Relaxed crystal structures

Ti3NbIn2N2 (P3m1), relaxed in r2SCAN:
{"group": "P3m1", "cell": {"a": 3.085, "c": 14.154}, "sites": [["Ti", "1a", 0, 0, 0], ["Ti", "1a", 0, 0, 0.3374], ["Ti", "1b", "1/3", "2/3", 0.4939], ["Nb", "1b", "1/3", "2/3", 0.8346], ["In", "1a", 0, 0, 0.6623], ["In", "1b", "1/3", "2/3", 0.1689], ["N", "1c", "2/3", "1/3", 0.4154], ["N", "1c", "2/3", "1/3", 0.9263]]}

CaNbN2 (R-3m), relaxed in PBEsol:
{"group": "R-3m", "cell": {"a": 3.148, "c": 16.543}, "sites": [["Ca", "3a", 0, 0, 0], ["Nb", "3b", 0, 0, 0.5], ["N", "6c", 0, 0, 0.2385]]}

Zr3NbC2N2 (R-3m), relaxed in r2SCAN:
{"group": "R-3m", "cell": {"a": 3.248, "c": 31.789}, "sites": [["Zr", "3a", 0, 0, 0], ["Zr", "6c", 0, 0, 0.248], ["Nb", "3b", 0, 0, 0.5], ["C", "6c", 0, 0, 0.1265], ["N", "6c", 0, 0, 0.3744]]}

Hf5NbN6 (C2/m), relaxed in r2SCAN:
{"group": "C2/m", "cell": {"a": 5.534, "b": 9.577, "c": 5.505, "beta": 109.23}, "sites": [["Hf", "2a", 0, 0, 0], ["Hf", "4g", 0, 0.3389, 0], ["Hf", "4h", 0, 0.166, 0.5], ["Nb", "2d", 0, 0.5, 0.5], ["N", "4i", 0.2411, 0, 0.7525], ["N", "8j", 0.2429, 0.1721, 0.244]]}

Hf5NbN6 (C2/m), relaxed in PBEsol:
{"group": "C2/m", "cell": {"a": 5.498, "b": 9.516, "c": 5.477, "beta": 109.3}, "sites": [["Hf", "2a", 0, 0, 0], ["Hf", "4g", 0, 0.3372, 0], ["Hf", "4h", 0, 0.166, 0.5], ["Nb", "2d", 0, 0.5, 0.5], ["N", "4i", 0.2446, 0, 0.752], ["N", "8j", 0.2457, 0.1702, 0.2463]]}
